Relaxed crystal structures

SrPtSi (P21/c), relaxed in r2SCAN:
{"group": "P2_1/c", "cell": {"a": 6.321, "b": 6.386, "c": 7.761, "beta": 118.32}, "sites": [["Sr", "4e", 0.3059, 0.6364, 0.1174], ["Pt", "4e", 0.1151, 0.1038, 0.1868], ["Si", "4e", 0.2165, 0.1396, 0.9278]]}
